Relaxed surfaces of AuRhPdIn2 (Amm2)

Miller indices refer to the conventional cell with roughly a = 3.5 Å, b = 4.3 Å, c = 22.2 Å. A slab's termination, or an adsorbate's site, needn't be the most stable one. Unless it was free, the lattice is the bulk crystal's, which may come from another functional.

A (001) slab (2 Au, 4 In, 2 Pd and 2 Rh atoms), relaxed in r2SCAN+rVV10 with the first 2 atoms held:
10
Lattice="3.415 0 0 0 4.386 0 0 0 23.4949" pbc="T T F"
In 1.707 0 11.747
Rh 0 2.193 11.846
Au 1.707 0 7.31
Au 0 2.193 7.286
In 1.707 2.193 9.529
Pd 0 0 9.637
Pd 0 0 13.956
In 1.707 2.193 14.024
Rh 0 2.193 16.063
In 1.707 0 16.479

A (001) slab (2 Au, 4 In, 2 Pd and 2 Rh atoms), relaxed in r2SCAN+rVV10 with the first 2 atoms held:
10
Lattice="3.415 0 0 0 4.386 0 0 0 23.4259" pbc="T T F"
Pd 0 0 11.612
In 1.707 2.193 11.641
In 1.707 2.193 7.026
Pd 0 0 7.27
In 1.707 0 9.363
Rh 0 2.193 9.505
Rh 0 2.193 13.711
In 1.707 0 13.953
Au 1.707 2.193 16.069
Au 0 0 16.19

A (115) slab (10 Au, 20 In, 10 Pd and 10 Rh atoms), relaxed in r2SCAN+rVV10 with the first 10 atoms held:
50
Lattice="5.5587 0 0 -3.0931 13.1501 0 0 0 23.7326" pbc="T T F"
Rh 1.363 4.81 11.798
Au 2.412 7.525 11.849
In 0.314 2.325 11.884
Pd 3.093 2.3 11.869
In 4.142 4.998 11.91
Au -0.368 7.668 11.934
Pd -2.098 10.255 11.908
In 0.681 10.293 11.931
In -1.049 12.836 11.879
Rh 1.73 12.922 11.93
In 0.412 2.295 7.108
In 4.141 4.904 7.101
Au 0.712 10.206 7.124
Au -2.046 10.296 7.124
In -0.774 12.84 7.06
In 2.292 7.639 7.18
Pd 1.374 4.928 7.345
Pd 1.962 12.849 7.383
Rh 3.176 2.305 7.464
Rh -0.483 7.431 7.529
Pd -0.534 3.556 9.544
Rh 3.286 6.081 9.52
In 3.989 0.938 9.582
In 2.237 3.587 9.562
In 0.498 6.196 9.634
Au -1.566 8.86 9.59
Au 1.207 8.922 9.578
Pd -0.133 11.524 9.619
In 2.676 11.497 9.59
Rh 1.198 0.989 9.651
Rh -0.64 3.591 14.039
Pd 1.169 1.058 14.234
In 3.951 1.057 14.195
In 2.136 3.768 14.187
Au 0.526 6.223 14.155
In 2.644 11.584 14.196
Rh -0.123 11.658 14.157
Au 3.293 6.448 14.282
In -1.039 9.015 14.271
Pd 1.726 8.967 14.257
Rh 3.008 2.393 16.26
Pd 0.033 7.739 16.426
Rh -1.897 10.401 16.352
Pd 1.827 12.971 16.418
Au 4.373 5.038 16.505
In 0.217 2.539 16.626
Au 1.606 5.167 16.644
In 0.88 10.36 16.661
In -0.966 12.982 16.691
In 2.857 7.76 16.852

A (113) slab (10 Au, 20 In, 10 Pd and 10 Rh atoms), relaxed in r2SCAN+rVV10 with the first 18 atoms held:
50
Lattice="5.5587 0 0 0.3676 11.9951 0 0 0 26.6069" pbc="T T F"
Pd 3.461 11.847 11.301
In 0.681 11.89 11.317
Au 2.412 9.158 11.77
Au 5.191 9.315 11.826
Rh 1.363 6.484 12.244
In 4.142 6.69 12.318
Pd 3.093 4.034 12.798
In 0.314 4.062 12.808
In 2.044 1.472 13.312
Rh 4.823 1.566 13.346
Pd 1.363 10.939 13.838
In 4.142 10.982 13.854
Au 0.314 8.25 14.307
Au 3.093 8.407 14.363
Rh 4.823 5.576 14.781
In 2.044 5.782 14.855
Pd 0.995 3.126 15.335
In 3.774 3.154 15.345
In 2.374 8.282 7.382
In 4.101 5.552 7.608
Rh 5.082 8.019 7.655
Pd 1.35 5.709 7.901
In 0.38 3.116 8.114
Au 0.866 10.416 8.087
Rh 3.128 3.178 8.485
In 2.182 0.568 8.608
Pd 4.895 0.737 8.9
Au 3.909 10.031 9.245
Rh 3.419 7.307 9.799
In 0.665 7.598 9.913
In 2.289 4.901 10.292
Pd 5.094 4.899 10.271
In 4.028 2.363 10.833
Rh 1.244 2.41 10.872
Rh 2.788 0.617 15.804
In 5.571 0.557 15.83
In 2.124 10.005 16.387
Pd 4.896 9.972 16.402
Au 3.579 7.306 16.821
Au 0.752 7.398 16.823
Rh 2.648 4.674 17.261
In 5.427 4.808 17.638
Pd 4.603 2.212 17.769
In 1.808 2.275 18.053
Rh 1.276 11.73 18.201
In 4.063 11.782 18.496
Pd 3.159 9.303 18.795
Au 1.978 6.702 19.201
In 0.467 9.366 19.223
Au 4.726 6.961 19.349
